Relaxed point defects in PbCaCu6Al8O24 (Pm-3)

Each is one defect in a periodic cell, named by the atoms that it adds and removes. Nearby atoms may have rearranged, and its site needn't be the most stable one. Unless it was free, the lattice is the bulk crystal's, which may come from another functional.

One O vacancy (Al16Ca2Cu12O47Pb2), relaxed in r2SCAN:
79
Lattice="7.1134 7.1134 0 7.1134 0 7.1134 -14.2268 -14.2268 -14.2268" pbc="T T T"
O -10.56 -11.871 -12.875
Al -12.199 -12.399 -12.506
O -7.113 -8.149 -12.11
O -8.437 -10.632 -11.903
O -9.469 -12.863 -10.678
Ca -10.629 -10.636 -10.651
Cu -3.605 -7.133 -10.68
O -4.927 -5.8 -10.724
Cu -7.113 -10.668 -10.635
Cu -7.113 -7.126 -10.543
O -8.479 -10.697 -9.39
O -7.113 -8.402 -9.122
Al -5.334 -8.94 -8.872
Al -1.819 -5.335 -8.91
Al -1.78 -1.827 -8.872
O -3.58 -4.803 -8.48
O -4.95 -7.117 -8.372
O -2.221 -7.117 -8.37
O -5.859 -12.07 -7.059
O -5.859 -9.336 -7.069
Cu -3.604 -7.121 -7.126
O -1.254 -4.957 -7.059
Cu 0 -3.579 -7.063
O -1.255 -2.223 -7.069
O -5.003 -7.116 -5.901
O -3.548 -9.399 -5.752
O -2.271 -7.081 -5.842
O -3.667 -4.757 -5.761
Al -2.028 -5.286 -5.392
Al -1.775 -8.869 -5.326
Al -1.795 -1.821 -5.31
Al 1.795 -1.821 -5.31
O 0 -1.276 -4.918
O -1.349 -3.639 -4.816
O 1.349 -3.639 -4.816
Cu -3.508 -7.133 -3.567
O -2.186 -5.8 -3.611
Cu 0 -3.592 -3.554
O 2.326 -1.367 -3.567
Cu 0 -0.016 -3.559
O 2.355 1.364 -3.565
O -2.265 -8.494 -3.543
O -1.367 -3.553 -2.317
O 1.367 -3.553 -2.317
O 0 -1.261 -2.203
O 0 -5.845 -2.095
Al -1.777 -5.304 -1.789
Al 1.777 -5.304 -1.789
Al 1.809 -1.797 -1.805
Al 1.819 1.778 -1.797
O 3.565 -2.297 -1.368
O 3.58 2.31 -1.367
O 2.221 -0.003 -1.257
O 4.95 -0.004 -1.259
Pb 0 -0.042 -0.093
Pb 0 -7.112 -0.016
O 1.229 -4.933 0.018
Cu 3.507 -3.528 -0.015
O 1.265 -2.2 -0.009
Cu 3.604 -0.007 -0.012
O 5.884 2.18 0.018
Cu 3.606 3.586 -0.015
Cu 7.113 3.554 0.005
O 5.848 4.914 -0.009
O 5.003 -0.002 1.213
O 2.271 0.032 1.272
O 3.548 -2.286 1.361
Al 5.365 1.815 1.819
Al 8.862 1.815 1.819
Al 8.888 5.357 1.787
O 7.113 1.235 2.199
O 8.437 3.594 2.323
O 4.787 -1.367 3.546
Ca 10.629 3.59 3.576
O 9.378 5.733 3.571
O 8.479 3.53 4.836
O 7.113 1.244 4.91
Al 12.418 5.316 5.308
O 10.662 4.816 5.746
